Relaxed surfaces of LaNiGa2 (Cmmm)

Miller indices refer to the conventional cell with roughly a = 4.2 Å, b = 17.6 Å, c = 4.2 Å. A slab's termination, or an adsorbate's site, needn't be the most stable one. Unless it was free, the lattice is the bulk crystal's, which may come from another functional.

A (131) slab with N added as an adsorbate (12 Ga, 6 La, 1 N and 6 Ni atoms), relaxed in RPBE with the first 13 atoms held:
25
Lattice="6.0828 0 0 -1.4946 10.0443 0 0 0 22.5983" pbc="T T F"
Ni 3.079 5.116 7.017
La 0.026 6.407 7.209
Ga -1.26 9.388 7.167
Ga 1.483 3.372 7.412
Ga 4.712 3.406 7.406
Ga 3.049 7.508 7.469
La 3.158 0.478 7.567
Ni 0.027 1.555 8.137
Ni 0.044 3.953 9.42
Ga 1.495 8.081 9.573
La 3.118 5.066 9.718
Ga 1.547 2.072 10.049
Ga 4.588 2.072 10.049
Ga 0.006 6.148 10.387
La 4.567 9.122 10.353
Ni 3.062 0.206 10.65
Ni 3.065 2.484 11.963
Ga 4.515 6.721 12.399
Ga 1.638 0.688 12.699
Ga 4.466 0.676 12.711
La 0.127 3.739 12.682
Ga 3.124 4.607 13.085
La 1.51 7.499 13.132
Ni 4.604 9.046 13.073
N 1.426 5.338 13.601

A (131) slab with N added as an adsorbate (12 Ga, 6 La, 1 N and 6 Ni atoms), relaxed in RPBE with the first 13 atoms held:
25
Lattice="6.0828 0 0 -1.4946 10.0443 0 0 0 22.5983" pbc="T T F"
Ni 3.079 5.116 7.017
La 0.026 6.407 7.209
Ga -1.26 9.388 7.167
Ga 1.483 3.372 7.412
Ga 4.712 3.406 7.406
Ga 3.049 7.508 7.469
La 3.158 0.478 7.567
Ni 0.027 1.555 8.137
Ni 0.044 3.953 9.42
Ga 1.495 8.081 9.573
La 3.118 5.066 9.718
Ga 1.547 2.072 10.049
Ga 4.588 2.072 10.049
Ga 0.006 6.13 10.418
La 4.566 9.134 10.377
Ni 3.061 0.205 10.662
Ni 3.03 2.604 11.966
La 0.066 3.672 12.542
N 0.444 5.919 12.451
Ga 4.579 6.736 12.617
Ga 1.673 0.753 12.71
Ga 4.49 0.779 12.663
La 1.573 7.779 12.981
Ni 4.642 9.133 13.09
Ga 3.103 4.639 13.155

A (131) slab (12 Ga, 6 La and 6 Ni atoms), relaxed in RPBE with the first 13 atoms held:
24
Lattice="6.0828 0 0 -1.4946 10.0443 0 0 0 22.5983" pbc="T T F"
Ni 3.079 5.116 7.017
La 0.026 6.407 7.209
Ga -1.26 9.388 7.167
Ga 1.483 3.372 7.412
Ga 4.712 3.406 7.406
Ga 3.049 7.508 7.469
La 3.158 0.478 7.567
Ni 0.027 1.555 8.137
Ni 0.044 3.953 9.42
Ga 1.495 8.081 9.573
La 3.118 5.066 9.718
Ga 1.547 2.072 10.049
Ga 4.588 2.072 10.049
La 4.565 9.125 10.382
Ga 0.101 6.109 10.525
Ni 3.049 0.19 10.692
Ni 3.069 2.593 11.956
La -0.064 3.675 12.536
Ga 4.632 6.686 12.625
Ga 1.61 0.786 12.693
Ga 4.474 0.75 12.696
Ga 2.856 4.806 12.927
La 1.577 7.789 12.885
Ni 4.612 9.078 13.089
